Relaxed structures from a DFT study of H2 adsorbed on Pt(111)

They can include metastable forms and reference structures, such as a clean host or a free molecule. Learned potentials proposed many of the starting structures, and made any amorphous part.

A slab (H2Pt76), relaxed in rev-vdW-DF2 with the first 38 atoms held:
78
Lattice="12.1874 0 0 -6.0937 10.5546 0 0 0 22.5" pbc="T T F"
Pt 0 0 6
Pt 4.811 0.555 6
Pt 9.622 1.111 6
Pt 2.245 1.667 6
Pt 7.056 2.222 6
Pt -0.321 2.777 6
Pt 4.49 3.333 6
Pt 9.301 3.889 6
Pt 1.924 4.444 6
Pt 6.735 5 6
Pt -0.641 5.555 6
Pt 4.169 6.111 6
Pt -3.207 6.666 6
Pt 1.604 7.222 6
Pt 6.414 7.777 6
Pt -0.962 8.333 6
Pt 3.849 8.888 6
Pt -3.528 9.444 6
Pt 1.283 9.999 6
Pt 3.207 0.37 8.283
Pt 8.018 0.926 8.283
Pt 0.641 1.481 8.283
Pt 5.452 2.037 8.283
Pt 10.263 2.592 8.283
Pt 2.886 3.148 8.283
Pt 7.697 3.703 8.283
Pt 0.321 4.259 8.283
Pt 5.132 4.814 8.283
Pt -2.245 5.37 8.283
Pt 2.566 5.925 8.283
Pt 7.377 6.481 8.283
Pt 0 7.036 8.283
Pt 4.811 7.592 8.283
Pt -2.566 8.147 8.283
Pt 2.245 8.703 8.283
Pt -5.132 9.258 8.283
Pt -0.321 9.814 8.283
Pt 4.49 10.369 8.283
Pt 1.607 0.183 10.543
Pt 6.418 0.738 10.543
Pt 11.228 1.294 10.543
Pt 3.852 1.849 10.543
Pt 8.663 2.405 10.543
Pt 1.286 2.961 10.543
Pt 6.097 3.516 10.543
Pt -1.28 4.072 10.543
Pt 3.531 4.627 10.543
Pt 8.342 5.182 10.543
Pt 0.965 5.738 10.543
Pt 5.776 6.293 10.543
Pt -1.6 6.849 10.543
Pt 3.211 7.404 10.543
Pt -4.166 7.96 10.543
Pt 0.645 8.516 10.543
Pt 5.455 9.071 10.543
Pt -1.921 9.626 10.543
Pt 2.89 10.182 10.543
Pt 0.008 0.008 12.836
Pt 4.82 0.564 12.836
Pt 9.63 1.119 12.836
Pt 2.254 1.675 12.836
Pt 7.065 2.23 12.836
Pt -0.312 2.785 12.836
Pt 4.499 3.341 12.837
Pt 9.31 3.896 12.836
Pt 1.933 4.452 12.837
Pt 6.744 5.008 12.836
Pt -0.633 5.563 12.837
Pt 4.178 6.118 12.836
Pt -3.198 6.673 12.836
Pt 1.612 7.229 12.836
Pt 6.422 7.785 12.836
Pt -0.953 8.34 12.836
Pt 3.857 8.896 12.837
Pt -3.519 9.452 12.841
Pt 1.291 10.007 12.836
H -3.55 9.483 15.617
H -3.563 9.48 16.373

A slab (H2Pt76), relaxed in rev-vdW-DF2 with the first 38 atoms held:
78
Lattice="12.1874 0 0 -6.0937 10.5546 0 0 0 22.5" pbc="T T F"
Pt 0 0 6
Pt 4.811 0.555 6
Pt 9.622 1.111 6
Pt 2.245 1.667 6
Pt 7.056 2.222 6
Pt -0.321 2.777 6
Pt 4.49 3.333 6
Pt 9.301 3.889 6
Pt 1.924 4.444 6
Pt 6.735 5 6
Pt -0.641 5.555 6
Pt 4.169 6.111 6
Pt -3.207 6.666 6
Pt 1.604 7.222 6
Pt 6.414 7.777 6
Pt -0.962 8.333 6
Pt 3.849 8.888 6
Pt -3.528 9.444 6
Pt 1.283 9.999 6
Pt 3.207 0.37 8.283
Pt 8.018 0.926 8.283
Pt 0.641 1.481 8.283
Pt 5.452 2.037 8.283
Pt 10.263 2.592 8.283
Pt 2.886 3.148 8.283
Pt 7.697 3.703 8.283
Pt 0.321 4.259 8.283
Pt 5.132 4.814 8.283
Pt -2.245 5.37 8.283
Pt 2.566 5.925 8.283
Pt 7.377 6.481 8.283
Pt 0 7.036 8.283
Pt 4.811 7.592 8.283
Pt -2.566 8.147 8.283
Pt 2.245 8.703 8.283
Pt -5.132 9.258 8.283
Pt -0.321 9.814 8.283
Pt 4.49 10.369 8.283
Pt 1.606 0.183 10.543
Pt 6.417 0.738 10.543
Pt 11.228 1.294 10.543
Pt 3.852 1.849 10.543
Pt 8.662 2.405 10.543
Pt 1.286 2.96 10.543
Pt 6.097 3.515 10.543
Pt -1.28 4.071 10.543
Pt 3.531 4.627 10.543
Pt 8.342 5.182 10.543
Pt 0.966 5.738 10.543
Pt 5.776 6.293 10.543
Pt -1.601 6.849 10.543
Pt 3.211 7.404 10.543
Pt -4.166 7.959 10.543
Pt 0.645 8.515 10.543
Pt 5.455 9.071 10.543
Pt -1.921 9.626 10.543
Pt 2.89 10.182 10.543
Pt 0.008 0.007 12.836
Pt 4.819 0.563 12.837
Pt 9.63 1.118 12.836
Pt 2.253 1.674 12.836
Pt 7.064 2.23 12.837
Pt -0.312 2.784 12.837
Pt 4.498 3.34 12.837
Pt 9.31 3.895 12.836
Pt 1.933 4.451 12.836
Pt 6.743 5.007 12.836
Pt -0.632 5.562 12.836
Pt 4.177 6.118 12.837
Pt -3.199 6.674 12.84
Pt 1.612 7.229 12.836
Pt 6.422 7.784 12.836
Pt -0.953 8.341 12.836
Pt 3.857 8.895 12.836
Pt -3.519 9.452 12.836
Pt 1.291 10.007 12.836
H -3.158 6.684 15.636
H -3.153 6.676 16.39

A slab (H2Pt76), relaxed in rev-vdW-DF2 with the first 38 atoms held:
78
Lattice="12.1874 0 0 -6.0937 10.5546 0 0 0 22.5" pbc="T T F"
Pt 0 0 6
Pt 4.811 0.555 6
Pt 9.622 1.111 6
Pt 2.245 1.667 6
Pt 7.056 2.222 6
Pt -0.321 2.777 6
Pt 4.49 3.333 6
Pt 9.301 3.889 6
Pt 1.924 4.444 6
Pt 6.735 5 6
Pt -0.641 5.555 6
Pt 4.169 6.111 6
Pt -3.207 6.666 6
Pt 1.604 7.222 6
Pt 6.414 7.777 6
Pt -0.962 8.333 6
Pt 3.849 8.888 6
Pt -3.528 9.444 6
Pt 1.283 9.999 6
Pt 3.207 0.37 8.283
Pt 8.018 0.926 8.283
Pt 0.641 1.481 8.283
Pt 5.452 2.037 8.283
Pt 10.263 2.592 8.283
Pt 2.886 3.148 8.283
Pt 7.697 3.703 8.283
Pt 0.321 4.259 8.283
Pt 5.132 4.814 8.283
Pt -2.245 5.37 8.283
Pt 2.566 5.925 8.283
Pt 7.377 6.481 8.283
Pt 0 7.036 8.283
Pt 4.811 7.592 8.283
Pt -2.566 8.147 8.283
Pt 2.245 8.703 8.283
Pt -5.132 9.258 8.283
Pt -0.321 9.814 8.283
Pt 4.49 10.369 8.283
Pt 1.607 0.183 10.543
Pt 6.418 0.739 10.543
Pt 11.229 1.293 10.543
Pt 3.852 1.849 10.543
Pt 8.663 2.405 10.543
Pt 1.286 2.961 10.543
Pt 6.097 3.516 10.543
Pt -1.28 4.071 10.543
Pt 3.531 4.627 10.543
Pt 8.342 5.182 10.543
Pt 0.966 5.738 10.543
Pt 5.777 6.293 10.543
Pt -1.6 6.849 10.543
Pt 3.21 7.404 10.543
Pt -4.166 7.96 10.543
Pt 0.644 8.515 10.543
Pt 5.455 9.071 10.543
Pt -1.921 9.627 10.543
Pt 2.889 10.182 10.543
Pt 0.009 0.008 12.836
Pt 4.82 0.563 12.836
Pt 9.63 1.119 12.836
Pt 2.254 1.673 12.836
Pt 7.065 2.23 12.836
Pt -0.313 2.785 12.836
Pt 4.499 3.34 12.836
Pt 9.309 3.896 12.836
Pt 1.933 4.452 12.841
Pt 6.744 5.007 12.836
Pt -0.634 5.563 12.836
Pt 4.178 6.119 12.836
Pt -3.199 6.674 12.836
Pt 1.612 7.23 12.836
Pt 6.423 7.785 12.836
Pt -0.954 8.34 12.836
Pt 3.857 8.896 12.836
Pt -3.519 9.451 12.836
Pt 1.291 10.007 12.836
H 1.931 4.463 15.622
H 1.929 4.454 16.378

A slab (H2Pt76), relaxed in rev-vdW-DF2 with the first 38 atoms held:
78
Lattice="12.1874 0 0 -6.0937 10.5546 0 0 0 22.5" pbc="T T F"
Pt 0 0 6
Pt 4.811 0.555 6
Pt 9.622 1.111 6
Pt 2.245 1.667 6
Pt 7.056 2.222 6
Pt -0.321 2.777 6
Pt 4.49 3.333 6
Pt 9.301 3.889 6
Pt 1.924 4.444 6
Pt 6.735 5 6
Pt -0.641 5.555 6
Pt 4.169 6.111 6
Pt -3.207 6.666 6
Pt 1.604 7.222 6
Pt 6.414 7.777 6
Pt -0.962 8.333 6
Pt 3.849 8.888 6
Pt -3.528 9.444 6
Pt 1.283 9.999 6
Pt 3.207 0.37 8.283
Pt 8.018 0.926 8.283
Pt 0.641 1.481 8.283
Pt 5.452 2.037 8.283
Pt 10.263 2.592 8.283
Pt 2.886 3.148 8.283
Pt 7.697 3.703 8.283
Pt 0.321 4.259 8.283
Pt 5.132 4.814 8.283
Pt -2.245 5.37 8.283
Pt 2.566 5.925 8.283
Pt 7.377 6.481 8.283
Pt 0 7.036 8.283
Pt 4.811 7.592 8.283
Pt -2.566 8.147 8.283
Pt 2.245 8.703 8.283
Pt -5.132 9.258 8.283
Pt -0.321 9.814 8.283
Pt 4.49 10.369 8.283
Pt 1.607 0.183 10.543
Pt 6.418 0.738 10.543
Pt 11.228 1.294 10.543
Pt 3.852 1.849 10.543
Pt 8.662 2.405 10.543
Pt 1.286 2.961 10.543
Pt 6.097 3.515 10.543
Pt -1.28 4.071 10.543
Pt 3.531 4.627 10.543
Pt 8.342 5.183 10.543
Pt 0.966 5.738 10.543
Pt 5.776 6.293 10.543
Pt -1.601 6.849 10.543
Pt 3.211 7.404 10.543
Pt -4.166 7.96 10.543
Pt 0.645 8.515 10.543
Pt 5.455 9.071 10.543
Pt -1.921 9.626 10.543
Pt 2.89 10.182 10.543
Pt 0.009 0.008 12.836
Pt 4.82 0.564 12.837
Pt 9.63 1.119 12.836
Pt 2.254 1.675 12.837
Pt 7.065 2.23 12.836
Pt -0.312 2.785 12.837
Pt 4.499 3.341 12.837
Pt 9.31 3.895 12.836
Pt 1.933 4.452 12.837
Pt 6.743 5.007 12.836
Pt -0.632 5.562 12.836
Pt 4.178 6.118 12.837
Pt -3.199 6.674 12.84
Pt 1.612 7.229 12.837
Pt 6.422 7.785 12.836
Pt -0.953 8.341 12.836
Pt 3.857 8.896 12.836
Pt -3.519 9.452 12.836
Pt 1.292 10.007 12.837
H -3.222 6.676 15.631
H -3.229 6.675 16.386
